Relaxed structures: amorphous W45B32Ta23

A learned potential made each cell by melting and quenching, and DFT then relaxed it at 0 K.

A cell of the glass, with its volume free (B31Ta23W44), relaxed in r2SCAN:
98
Lattice="10.9807 0 0 0 10.9807 0 0 0 10.9807" pbc="T T T"
Ta 6.856 2.775 0.104
W 7.655 10.432 0.065
W 1.845 8.697 0.155
W 2.626 3.312 0.286
W 0.309 4.743 0.279
B 4.592 2.068 0.357
B 6.756 5.53 0.752
W 2.926 6.244 0.776
W 4.752 8.871 0.776
W 9.347 2.232 0.946
W 7.542 7.665 1.08
B 5.373 6.616 1.312
B 9.166 0.041 1.543
Ta 4.862 4.283 1.54
W 8.856 5.136 1.467
W 5.317 0.485 1.639
B 3.356 1.847 1.814
B 9.637 7.227 1.844
B 7.593 0.913 1.876
Ta 0.827 1.573 1.988
B 2.664 8.145 2.112
W 2.543 10.455 2.142
Ta 10.522 9.355 2.28
B 5.911 7.976 2.606
Ta 0.803 6.622 2.721
B 4.909 2.33 2.888
Ta 2.23 4.08 2.907
Ta 7.514 9.728 2.894
W 7.234 3.077 2.962
W 10.276 3.748 3.148
W 6.599 5.81 3.108
W 4.11 6.808 3.257
Ta 9.194 1.017 3.605
B 8.461 4.851 3.772
W 4.839 9.581 3.826
W 9.081 7.041 3.935
W 3.149 1.612 4.073
W 6.057 1.064 4.324
W 2.172 8.518 4.261
B 2.883 10.497 4.337
W 4.809 3.927 4.407
B 10.954 8.589 4.366
W 0.659 10.863 4.391
B 0.689 4.953 4.508
Ta 0.71 2.443 5.138
B 9.307 2.716 5.087
W 2.695 5.728 5.076
Ta 6.582 7.9 5.097
B 7.048 10.19 5.149
B 4.249 0.197 5.279
B 5.09 6.036 5.307
W 9.281 9.582 5.387
B 9.881 1.078 5.738
B 2.927 3.319 5.661
W 7.124 4.923 5.665
W 9.723 4.88 5.664
B 6.448 2.863 5.761
Ta 0.351 7.067 5.929
B 0.562 9.341 6.047
W 3.894 7.812 6.396
Ta 2.431 10.748 6.606
Ta 7.699 0.944 6.654
Ta 4.638 1.914 6.718
W 1.161 4.539 6.804
W 8.588 7.234 6.814
B 7.535 9.37 6.846
W 5.424 10.123 6.772
W 4.092 4.766 7.169
B 2.233 6.44 7.338
Ta 9.818 2.91 7.431
W 10.86 0.225 7.503
W 6.092 6.493 7.501
B 8.415 5.069 7.677
W 1.983 2.378 7.908
W 6.827 3.456 8.148
Ta 1.038 8.531 8.344
B 7.238 10.403 8.3
B 3.485 0.94 8.547
W 10.491 6.089 8.532
W 9.198 9.246 8.503
B 1.661 0.199 8.904
B 0.207 4.01 8.918
Ta 3.634 9.689 8.943
W 3.372 7.224 9.124
Ta 2.27 4.933 9.246
Ta 8.643 1.197 9.286
W 4.401 2.967 9.341
Ta 6.255 8.554 9.258
Ta 5.6 0.552 9.542
W 7.913 6.315 9.629
W 9.042 4.029 9.783
W 0.362 2.122 9.991
Ta 5.267 5.608 10.005
B 1.184 6.746 10.173
B 8.297 8.455 10.267
Ta 10.81 10.544 10.586
W 2.891 0.697 10.759
W 10.287 7.681 10.827

A cell of the glass, with its volume free (B33Ta23W46), relaxed in r2SCAN:
102
Lattice="11.1216 0 0 0 11.1216 0 0 0 11.1216" pbc="T T T"
W 4.097 3.63 0.109
W 6.598 1.332 0.151
W 5.42 6.413 0.34
B 10.249 1.666 0.379
W 6.548 3.938 0.434
Ta 0.772 0.199 0.684
W 8.988 3.418 0.727
W 3.912 0.682 0.828
W 9.929 9.015 0.832
B 7.926 10.326 0.784
Ta 0.154 6.319 0.851
W 2.856 6.563 0.855
W 0.326 3.152 1.319
Ta 3.893 9.128 1.308
B 2.188 4.536 1.402
W 7.028 8.225 1.562
B 9.151 7.102 1.958
W 9.282 0.758 2.078
B 4.969 7.23 2.34
W 1.126 8.686 2.262
B 2.367 10.825 2.301
Ta 2.482 2.433 2.509
W 7.14 5.34 2.454
Ta 6.449 10.899 2.491
W 5.47 2.53 2.57
Ta 4.273 4.961 2.648
B 10.923 10.496 2.629
W 9.736 4.982 2.769
B 0.32 1.185 2.893
B 5.315 8.794 3.112
Ta 8.863 9.273 3.35
W 7.878 2.607 3.388
Ta 1.331 5.06 3.484
B 8.402 6.845 3.521
Ta 4.129 0.402 3.566
B 2.646 9.777 3.623
W 3.198 7.499 3.784
W 10.692 7.182 3.879
B 8.131 0.396 4.103
W 10.814 2.895 4.211
B 6.102 4.402 4.218
W 6.222 7.181 4.313
W 1.808 0.752 4.602
W 10.35 0.098 4.802
B 1.863 3.092 5.001
W 4.315 2.997 5.086
W 8.335 4.823 5.116
Ta 1.178 9.142 5.247
W 6.14 0.943 5.255
W 3.395 5.369 5.264
B 1.437 6.684 5.283
Ta 4.436 9.449 5.27
B 6.641 3.291 5.517
B 10.045 9.091 5.509
W 8.433 7.423 5.645
B 4.7 7.228 5.79
W 7.986 10.033 5.858
Ta 8.477 1.845 6.171
W 5.808 5.333 6.417
B 6.038 10.284 6.629
B 1.141 10.989 6.64
W 10.873 7.311 6.714
W 3.07 1.405 6.818
Ta 1.332 4.691 6.834
Ta 0.273 1.906 6.851
Ta 2.907 7.584 6.969
B 7.548 3.982 7.104
B 2.423 9.87 7.053
W 9.842 3.988 7.304
W 5.798 2.568 7.505
Ta 6.234 8.146 7.493
B 8.776 8.457 7.635
Ta 10.112 10.457 7.692
W 4.414 10.353 7.991
W 3.662 4.178 8.086
Ta 8.369 6.151 8.083
B 10.841 5.768 8.162
Ta 7.157 0.254 8.269
B 9.408 1.554 8.283
B 1.983 2.577 8.443
B 2.571 9.125 8.724
Ta 1.612 0.09 8.982
W 5.937 5.273 9.105
W 8.019 3.152 9.172
W 1.673 6.612 9.221
Ta 4.153 1.429 9.436
W 10.441 7.727 9.362
W 11.085 2.286 9.632
W 4.182 7.88 9.606
B 5.785 2.996 9.702
B 6.549 7.501 9.809
W 8.28 8.955 9.768
B 3.712 5.619 9.945
W 10.337 4.799 9.951
B 10.71 9.963 9.994
B 3.508 10.056 10.121
W 1.845 4.183 10.214
W 9.071 0.429 10.348
Ta 5.866 9.937 10.493
W 1.51 8.811 10.664
B 2.144 1.948 10.946
Ta 8.351 6.289 11.037

A cell of the glass, with its volume free (B31Ta23W44), relaxed in r2SCAN:
98
Lattice="10.9852 0 0 0 10.9852 0 0 0 10.9852" pbc="T T T"
B 8.547 9.248 0.05
W 0.364 4.608 0.238
B 4.973 1.539 0.324
B 5.963 6.113 0.356
W 5.633 3.846 0.556
W 2.773 8.027 0.702
B 9.449 5.704 1.047
W 6.707 10.703 0.969
B 9.42 3.93 1.103
B 2.07 5.839 1.085
W 2.967 2.711 1.205
W 4.02 10.641 1.223
W 1.394 10.914 1.182
Ta 9.418 0.104 1.591
W 0.245 7.005 1.591
Ta 5.753 8.044 1.756
Ta 7.851 2.616 1.946
Ta 8.796 8.02 1.948
W 0.069 2.459 2.054
Ta 7.359 5.555 2.137
Ta 4.219 5.699 2.11
B 10.88 9.363 2.191
B 2.817 0.927 2.63
B 2.172 6.8 2.625
W 5.074 1.998 2.664
B 5.471 10.001 2.83
B 5.86 4.089 2.879
W 1.653 4.606 2.979
W 9.875 4.781 3.1
Ta 3.407 8.606 3.316
Ta 7.127 0.383 3.738
W 0.771 10.972 3.727
W 9.439 9.637 4.132
W 4.107 0.069 4.214
W 2.342 2.233 4.255
B 0.269 3.259 4.259
Ta 9.513 1.699 4.398
W 0.332 6.892 4.389
W 6.604 8.823 4.401
Ta 5.715 6.298 4.528
Ta 7.301 3.515 4.638
W 2.952 6.38 4.691
W 8.419 6.563 4.713
Ta 4.361 3.812 4.784
B 5.609 1.724 5.025
B 1.929 8.339 5.341
W 9.83 4.368 5.716
B 10.633 0.162 5.784
B 7.262 1.463 5.831
W 1.568 4.529 5.837
B 3.916 1.623 5.942
B 8.676 8.467 5.947
Ta 4.163 8.377 6.098
W 10.922 8.95 6.209
Ta 2.235 10.559 6.181
W 0.532 2.203 6.372
W 8.414 10.636 6.509
Ta 5.501 10.84 6.494
B 3.315 3.117 6.863
Ta 7.373 5.04 7.017
W 6.792 7.875 7.015
W 9.759 6.693 7.132
W 5.69 2.563 7.194
W 4.025 5.392 7.163
W 1.725 7.08 7.198
Ta 8.635 2.406 7.612
B 3.788 9.94 7.886
B 5.361 9.157 8.04
B 6.96 0.786 8.053
W 3.046 1.178 8.07
Ta 10.899 0.098 8.234
B 6.928 9.934 8.162
W 10.412 4.579 8.444
W 9.006 8.787 8.372
B 10.948 2.432 8.46
W 1.893 3.975 8.53
B 0.304 8.504 8.506
B 7.905 6.646 8.652
B 6.588 3.745 8.841
W 3.871 7.811 8.872
W 5.745 5.761 9.102
Ta 4.267 2.998 9.444
W 5.232 10.937 9.489
W 8.463 10.929 9.615
W 1.244 6.802 9.742
Ta 2.326 9.949 9.698
Ta 6.695 8.282 9.96
W 6.942 2 10.1
W 1.344 1.942 10.185
W 9.537 6.964 10.237
Ta 8.17 4.641 10.256
Ta 9.677 2.321 10.419
W 3.407 5.394 10.405
B 3.36 1.022 10.493
B 10.711 0.36 10.567
B 4.755 7.225 10.828
B 4.629 9.013 10.792
W 10.84 9.152 10.798

A cell of the glass, with its volume free (B33Ta23W46), relaxed in r2SCAN:
102
Lattice="11.0971 0 0 0 11.0971 0 0 0 11.0971" pbc="T T T"
W 0.226 2.042 0.213
B 9.166 3.394 0.173
W 6.927 2.918 0.793
W 4.659 7.863 0.759
W 10.42 10.862 0.935
Ta 4.642 0.921 0.985
B 2.227 4.984 0.997
B 2.763 6.675 1.066
W 10.417 7.701 1.119
B 5.401 9.875 1.116
Ta 7.368 0.015 1.223
W 4.153 3.651 1.347
W 11.024 4.442 1.306
W 2.034 0.174 1.518
B 1.997 2.796 1.504
B 8.666 4.457 1.531
W 6.439 5.588 1.503
Ta 7.18 8.221 1.721
W 1.839 8.552 1.666
B 1.245 6.307 1.77
B 9.052 9.441 1.82
B 4.226 5.864 1.922
B 3.765 9.736 1.917
W 9.147 2.127 2.123
W 9.05 6.326 2.852
Ta 0.56 1.785 3.155
W 6.231 1.845 3.298
Ta 2.086 4.508 3.288
W 7.597 4.007 3.419
W 5.362 10.377 3.409
W 3.367 1.995 3.463
Ta 10.694 9.806 3.5
Ta 4.369 7.577 3.657
W 7.99 10.471 3.678
W 4.9 4.612 3.797
W 0.754 7.094 3.815
Ta 10.333 4.26 3.927
B 6.575 8.609 3.866
Ta 2.476 9.909 4.256
W 6.914 6.489 4.452
B 8.202 8.358 4.491
Ta 9.002 1.717 4.903
B 2.997 5.819 4.891
B 1.759 2.689 5.085
B 8.521 5.148 5.106
B 5.011 2.33 5.163
B 0.006 2.632 5.493
W 9.829 7.063 5.525
B 0.352 9.051 5.508
B 4.565 10.177 5.517
W 6.387 0.52 5.734
Ta 0.605 0.342 5.915
W 3.309 0.949 5.928
W 6.765 3.628 5.924
W 0.983 4.945 5.887
W 3.59 3.802 6.005
W 4.786 6.424 6.106
W 6.322 8.748 6.095
Ta 9.029 10.036 6.125
Ta 2.013 7.542 6.207
B 3.998 8.673 6.185
W 9.647 4.031 6.695
B 10.369 1.913 7.029
W 7.68 5.884 7.112
W 1.37 2.76 7.39
W 8.281 1.473 7.561
W 2.15 9.787 7.568
B 7.111 10.342 7.638
Ta 5.362 1.975 7.699
W 10.751 8.973 7.848
W 4.758 10.387 7.815
B 6.126 7.181 7.892
W 2.539 5.501 7.986
W 10.62 6.356 7.986
B 3.433 3.289 8.234
W 8.214 8.187 8.241
B 0.667 4.57 8.341
Ta 5.232 4.932 8.27
B 1.559 7.615 8.438
B 8.566 10.518 8.636
Ta 4.072 7.87 8.677
Ta 10.796 0.396 8.795
Ta 2.643 1.016 9.034
Ta 7.518 3.605 9.122
Ta 10.244 3.341 9.25
B 4.858 0.627 9.67
B 10.127 7.575 9.825
W 4.751 2.87 10.07
W 6.567 6.837 10.071
W 6.293 9.992 10.062
B 6.384 1.341 10.232
Ta 2.052 3.579 10.196
Ta 0.852 9.098 10.248
W 8.685 1.226 10.335
Ta 1.008 6.233 10.4
B 1.188 0.168 10.609
B 5.987 4.653 10.594
W 3.915 5.666 10.614
W 8.902 9.259 10.564
W 3.489 9.997 10.579
B 2.77 7.79 10.718
W 8.925 5.888 10.802

A cell of the glass, with its volume free (B31Ta23W44), relaxed in r2SCAN:
98
Lattice="10.978 0 0 0 10.978 0 0 0 10.978" pbc="T T T"
W 0.645 3.166 0.015
W 5.526 1.1 0.155
Ta 10.087 9.991 0.15
B 8.022 9.008 0.332
B 0.557 0.88 0.653
W 2.853 1.31 0.706
Ta 4.809 6.464 0.924
W 9.412 1.789 1.044
W 3.572 3.821 1.075
B 10.799 6.167 1.125
B 8.106 3.652 1.157
W 2.022 6.022 1.317
W 0.891 8.409 1.793
B 1.399 10.632 1.794
W 9.228 7.562 1.867
Ta 4.365 9.966 1.914
W 7.596 10.604 1.929
W 6.735 8.057 2.086
Ta 6.57 2.554 2.163
B 3.25 7.844 2.21
W 7.333 5.377 2.295
Ta 9.982 4.289 2.442
B 5.266 4.507 2.429
B 2.702 0.462 2.813
W 0.764 1.667 2.772
W 10.113 10.409 2.825
B 0.22 6.317 2.878
W 1.717 4.169 3.153
W 3.969 2.344 3.314
B 8.34 8.958 3.55
W 4.885 6.524 3.617
W 8.975 1.629 3.844
B 3.724 8.624 3.816
W 2.105 6.985 4.006
W 6.407 0.863 4.148
W 1.613 9.806 4.149
B 10.801 3.038 4.317
W 10.44 8.089 4.256
Ta 6.033 9.006 4.452
W 5.962 3.911 4.606
W 3.929 10.834 4.599
W 8.487 4.02 4.663
Ta 8.073 6.775 4.75
W 0.187 5.259 5.068
W 1.929 2.316 5.333
W 10.879 0.665 5.396
Ta 3.436 4.725 5.386
W 8.752 9.812 5.676
B 1.142 8.005 5.814
B 5.98 10.845 6.025
Ta 3.663 8.026 6.129
W 4.661 1.859 6.244
B 0.124 9.437 6.176
B 9.417 5.241 6.281
W 5.861 6.186 6.28
Ta 10.166 2.966 6.53
Ta 7.638 1.679 6.572
B 1.343 3.89 6.774
B 4.402 10.525 6.82
W 2.093 10.799 6.81
B 5.585 3.822 6.868
W 1.836 6.17 7.006
Ta 9.914 7.441 7.013
W 6.415 8.791 7.1
B 3.978 5.839 7.573
B 7.987 10.602 7.607
Ta 7.772 4.759 7.695
W 3.34 3.533 7.807
B 7.527 7.005 7.972
Ta 10.261 10.746 8.059
Ta 1.318 8.521 8.154
W 6.003 0.054 8.328
W 1.017 2.033 8.31
B 5.269 4.8 8.317
Ta 10.886 4.984 8.372
B 3.198 7.25 8.455
W 3.871 9.378 8.591
W 3.583 1.1 8.894
Ta 6.174 2.597 8.853
B 8.945 6.545 8.952
W 8.218 8.852 8.99
W 9.227 2.656 9.078
Ta 5.357 6.97 9.086
Ta 2.741 5.339 9.761
W 8.072 0.481 9.942
B 2.533 2.911 9.942
B 10.634 1.118 10.046
W 1.55 10.556 9.978
B 4.229 2.889 10.13
Ta 10.768 7.436 10.19
W 5.921 9.356 10.63
B 3.837 10.481 10.6
Ta 9.21 4.848 10.712
B 0.515 5.351 10.676
W 7.489 6.902 10.688
B 7.618 2.596 10.834
Ta 6.114 4.4 10.801
Ta 2.958 8.215 10.798

A cell of the glass, with its volume free (B33Ta23W46), relaxed in r2SCAN:
102
Lattice="11.1006 0 0 0 11.1006 0 0 0 11.1006" pbc="T T T"
W 3.777 2.183 0.086
B 9.693 7.981 0.23
B 9.014 2.362 0.413
Ta 5.542 4.708 0.633
W 0.807 8.198 0.71
W 7.514 8.793 0.673
Ta 10.775 4.083 1.033
B 1.662 2.631 1.08
B 1.347 5.925 1.089
W 8.232 0.347 1.262
W 10.879 1.213 1.297
Ta 3.664 6.922 1.298
W 5.577 0.039 1.415
B 0.953 10.403 1.473
B 8.134 5.16 1.737
Ta 3.185 9.628 1.821
B 5.372 8.801 2.004
Ta 9.982 9.59 2.191
W 2.771 1.075 2.327
Ta 2.844 4.189 2.26
Ta 8.386 2.855 2.415
W 6.419 6.839 2.406
W 9.376 6.958 2.375
W 5.337 2.68 2.651
B 9.513 4.834 2.914
B 7.033 0.766 3.226
W 0.906 2.568 3.341
W 1.408 8.346 3.319
Ta 0.561 5.694 3.49
Ta 7.182 9.369 3.495
W 7.412 4.893 3.846
W 0.815 10.872 3.759
W 4.872 0.505 4.007
W 9.263 0.599 3.977
B 3.42 2.538 4.012
W 4.49 5.547 3.97
B 8.08 7.378 4.106
W 4.333 8.335 4.103
B 2.991 10.248 4.295
W 10.326 8.65 4.736
Ta 9.96 3.539 4.819
W 7.159 2.385 4.854
B 11.001 1.493 4.978
W 9.395 6.045 5.242
B 5.926 4.291 5.306
W 2.109 3.897 5.402
W 2.181 6.571 5.477
W 6.498 6.624 5.621
Ta 2.339 1.134 5.681
B 5.975 8.879 5.652
W 7.051 11.01 5.762
B 0.358 5.198 5.926
B 9.166 10.465 5.857
W 4.823 2.444 6.014
Ta 1.772 9.17 6.075
W 8.219 8.506 6.234
B 0.3 2.394 6.355
Ta 4.401 10.445 6.43
W 9.176 1.736 6.604
W 0.048 11.087 6.571
Ta 4.441 5.008 6.818
W 4.229 7.588 6.758
Ta 7.557 4.165 7.057
B 10.27 9.085 7.067
B 8.305 6.503 7.243
B 3.105 3.141 7.308
Ta 10.808 6.937 7.328
W 10.349 4.117 7.661
B 2.108 7.462 7.704
W 6.266 8.951 7.996
B 1.854 10.979 7.983
Ta 6.576 1.459 8.108
W 1.912 5.178 8.097
W 8.987 10.707 8.132
W 3.721 1.158 8.432
Ta 1.293 2.276 8.36
W 3.334 9.348 8.624
B 8.945 5.809 8.692
Ta 6.504 6.028 8.842
B 0.131 0.107 8.85
B 5.187 10.657 8.854
Ta 0.687 8.947 8.983
W 4.481 3.661 9.091
Ta 8.818 8.188 9.076
B 6.647 3.678 9.296
Ta 3.951 6.724 9.506
B 0.171 3.875 9.744
W 10.047 1.789 9.753
W 7.177 10.657 10.007
W 8.64 4.022 10.062
W 10.845 6.105 10.116
B 5.17 0.665 10.212
Ta 1.827 0.046 10.545
B 0.891 2.494 10.685
W 2.286 4.491 10.682
B 1.947 6.716 10.67
B 2.689 8.535 10.669
W 10.023 10.211 10.685
W 4.905 9.186 10.766
W 8.127 6.331 11.027
W 6.703 2.209 11.054
B 5.854 7.053 11.073
